Relaxed structures: AuZn5

Films of AuZn5 with (10-10) faces were cut to different thicknesses. Each has the bulk's composition, and bare surfaces. Indices refer to the conventional cell of the ordered crystal (P-62m). On the hexagonal axes of the simpler crystal in which Zn and Au aren't told apart, (10-10) is of the type {11-20}. The in-plane lattice was held at the bulk's, and all atoms relaxed.

The (10-10) surface of AuZn5 (P-62m), 4.1 Å film, relaxed in r2SCAN:
6
Lattice="4.7904 0 0 0 4.38 0 0 0 15.8175" pbc="T T F"
Zn 4.667 0 6.587
Zn 3.349 2.19 6.605
Au 2.232 0 7.909
Zn 0.898 2.19 7.909
Zn 4.667 0 9.231
Zn 3.349 2.19 9.212

The (10-10) surface of AuZn5 (P-62m), 4.1 Å film, relaxed in PBEsol:
6
Lattice="4.7589 0 0 0 4.3744 0 0 0 15.8175" pbc="T T F"
Zn 4.644 0 6.592
Zn 3.318 2.187 6.612
Au 2.225 0 7.909
Zn 0.886 2.187 7.909
Zn 4.644 0 9.225
Zn 3.318 2.187 9.205

The (10-10) surface of AuZn5 (P-62m), 8.2 Å film, relaxed in r2SCAN:
12
Lattice="4.7904 0 0 0 4.38 0 0 0 19.9389" pbc="T T F"
Zn 4.682 0 6.633
Zn 3.361 2.19 6.671
Zn 0.886 2.19 7.711
Au 2.301 0 7.808
Zn 4.727 0 9.31
Zn 3.205 2.19 9.36
Zn 2.332 0 10.629
Zn 0.81 2.19 10.579
Au 4.696 0 12.131
Zn 3.281 2.19 12.228
Zn 2.286 0 13.306
Zn 0.965 2.19 13.268

The (10-10) surface of AuZn5 (P-62m), 8.2 Å film, relaxed in PBEsol:
12
Lattice="4.7589 0 0 0 4.3744 0 0 0 19.9389" pbc="T T F"
Zn 4.659 0 6.649
Zn 3.332 2.187 6.69
Zn 0.875 2.187 7.743
Au 2.29 0 7.825
Zn 4.696 0 9.311
Zn 3.184 2.187 9.362
Zn 2.316 0 10.628
Zn 0.804 2.187 10.576
Au 4.67 0 12.114
Zn 3.255 2.187 12.196
Zn 0.953 2.187 13.249
Zn 2.279 0 13.29

The (10-10) surface of AuZn5 (P-62m), 12.4 Å film, relaxed in r2SCAN:
18
Lattice="4.7904 0 0 0 4.38 0 0 0 24.0602" pbc="T T F"
Zn 4.701 0 6.651
Zn 3.395 2.19 6.669
Zn 0.912 2.19 7.656
Au 2.324 0 7.806
Zn 4.754 0 9.301
Zn 3.196 2.19 9.339
Zn 2.33 0 10.639
Zn 0.799 2.19 10.619
Au 4.721 0 12.03
Zn 3.151 2.19 12.03
Zn 2.33 0 13.421
Zn 0.799 2.19 13.441
Zn 3.196 2.19 14.721
Zn 4.754 0 14.759
Au 2.324 0 16.254
Zn 0.912 2.19 16.405
Zn 4.701 0 17.41
Zn 3.395 2.19 17.391

The (10-10) surface of AuZn5 (P-62m), 12.4 Å film, relaxed in PBEsol:
18
Lattice="4.7589 0 0 0 4.3744 0 0 0 24.0602" pbc="T T F"
Zn 4.676 0 6.683
Zn 3.363 2.187 6.703
Zn 0.893 2.187 7.726
Au 2.312 0 7.836
Zn 4.722 0 9.322
Zn 3.177 2.187 9.359
Zn 0.796 2.187 10.632
Zn 2.319 0 10.651
Au 4.695 0 12.03
Zn 3.134 2.187 12.03
Zn 2.319 0 13.409
Zn 0.796 2.187 13.428
Zn 4.722 0 14.738
Zn 3.177 2.187 14.701
Au 2.312 0 16.224
Zn 0.893 2.187 16.334
Zn 4.676 0 17.377
Zn 3.363 2.187 17.357

The (10-10) surface of AuZn5 (P-62m), 16.5 Å film, relaxed in r2SCAN:
24
Lattice="4.7904 0 0 0 4.38 0 0 0 28.1816" pbc="T T F"
Zn 4.709 0 6.665
Zn 3.386 2.19 6.678
Zn 0.904 2.19 7.708
Au 2.332 0 7.792
Zn 4.767 0 9.306
Zn 3.221 2.19 9.351
Zn 2.352 0 10.641
Zn 0.813 2.19 10.597
Au 4.752 0 12.031
Zn 3.143 2.19 12.032
Zn 2.364 0 13.397
Zn 0.791 2.19 13.432
Zn 3.187 2.19 14.749
Zn 4.759 0 14.785
Zn 0.748 2.19 16.149
Au 2.357 0 16.151
Zn 4.747 0 17.541
Zn 3.208 2.19 17.585
Zn 0.825 2.19 18.831
Zn 2.372 0 18.875
Au 4.727 0 20.389
Zn 3.299 2.19 20.474
Zn 2.314 0 21.517
Zn 0.99 2.19 21.503

The (10-10) surface of AuZn5 (P-62m), 16.5 Å film, relaxed in PBEsol:
24
Lattice="4.7589 0 0 0 4.3744 0 0 0 28.1816" pbc="T T F"
Zn 4.684 0 6.711
Zn 3.351 2.187 6.726
Au 2.318 0 7.84
Zn 0.886 2.187 7.784
Zn 4.734 0 9.34
Zn 3.202 2.187 9.382
Zn 0.809 2.187 10.622
Zn 2.34 0 10.664
Au 4.725 0 12.043
Zn 3.124 2.187 12.048
Zn 2.35 0 13.405
Zn 0.79 2.187 13.436
Zn 3.169 2.187 14.745
Zn 4.73 0 14.776
Au 2.345 0 16.138
Zn 0.745 2.187 16.134
Zn 4.719 0 17.517
Zn 3.188 2.187 17.559
Zn 2.354 0 18.842
Zn 0.823 2.187 18.8
Au 4.697 0 20.342
Zn 3.265 2.187 20.397
Zn 2.304 0 21.47
Zn 0.972 2.187 21.456
